Relaxed crystal structures

TlCuSe2 (I-42d), relaxed in PBE:
{"group": "I-42d", "cell": {"a": 5.963, "c": 12.011}, "sites": [["Tl", "4a", 0, 0, 0], ["Cu", "4b", 0, 0, 0.5], ["Se", "8d", 0.2982, 0.25, 0.125]]}

CuPN2 (I-42d), relaxed in PBE:
{"group": "I-42d", "cell": {"a": 4.487, "c": 7.78}, "sites": [["P", "4a", 0, 0, 0], ["Cu", "4b", 0, 0, 0.5], ["N", "8d", 0.1674, 0.25, 0.125]]}

CaGeN2 (I-42d), relaxed in PBE:
{"group": "I-42d", "cell": {"a": 5.444, "c": 7.313}, "sites": [["Ge", "4a", 0, 0, 0], ["Ca", "4b", 0, 0, 0.5], ["N", "8d", 0.173, 0.25, 0.125]]}

LaMnN2 (I-42d), relaxed in PBE:
{"group": "I-42d", "cell": {"a": 5.697, "c": 6.818}, "sites": [["Mn", "4a", 0, 0, 0], ["La", "4b", 0, 0, 0.5], ["N", "8d", 0.1668, 0.25, 0.125]]}

LaReN2 (I-42d), relaxed in PBE:
{"group": "I-42d", "cell": {"a": 5.99, "c": 6.56}, "sites": [["Re", "4a", 0, 0, 0], ["La", "4b", 0, 0, 0.5], ["N", "8d", 0.1661, 0.25, 0.125]]}

Ca2BiH (I-42d), no spin, relaxed in PBE:
{"group": "I-42d", "cell": {"a": 7.309, "c": 7.626}, "sites": [["H", "4a", 0, 0, 0], ["Bi", "4b", 0, 0, 0.5], ["Ca", "8d", 0.157, 0.25, 0.125]]}

AgCuCl2 (I-42d), relaxed in PBE:
{"group": "I-42d", "cell": {"a": 5.829, "c": 11.053}, "sites": [["Cu", "4a", 0, 0, 0], ["Ag", "4b", 0, 0, 0.5], ["Cl", "8d", 0.2086, 0.25, 0.125]]}

BaGeAs2 (I-42d), no spin, relaxed in PBE:
{"group": "I-42d", "cell": {"a": 7.536, "c": 8.2}, "sites": [["Ge", "4a", 0, 0, 0], ["Ba", "4b", 0, 0, 0.5], ["As", "8d", 0.1609, 0.25, 0.125]]}

BaSnAs2 (I-42d), no spin, relaxed in PBE:
{"group": "I-42d", "cell": {"a": 7.75, "c": 8.654}, "sites": [["Sn", "4a", 0, 0, 0], ["Ba", "4b", 0, 0, 0.5], ["As", "8d", 0.182, 0.25, 0.125]]}

BaSnAs2 (I-42d), relaxed in PBE:
{"group": "I-42d", "cell": {"a": 7.75, "c": 8.649}, "sites": [["Sn", "4a", 0, 0, 0], ["Ba", "4b", 0, 0, 0.5], ["As", "8d", 0.182, 0.25, 0.125]]}

BaGeP2 (I-42d), no spin, relaxed in PBE:
{"group": "I-42d", "cell": {"a": 7.248, "c": 8.032}, "sites": [["Ge", "4a", 0, 0, 0], ["Ba", "4b", 0, 0, 0.5], ["P", "8d", 0.1557, 0.25, 0.125]]}

NaTlSe2 (I-42d), no spin, relaxed in PBE:
{"group": "I-42d", "cell": {"a": 6.752, "c": 11.737}, "sites": [["Tl", "4a", 0, 0, 0], ["Na", "4b", 0, 0, 0.5], ["Se", "8d", 0.2246, 0.25, 0.125]]}

LiTlTe2 (I-42d), relaxed in PBE:
{"group": "I-42d", "cell": {"a": 6.549, "c": 13.163}, "sites": [["Tl", "4a", 0, 0, 0], ["Li", "4b", 0, 0, 0.5], ["Te", "8d", 0.2682, 0.25, 0.125]]}
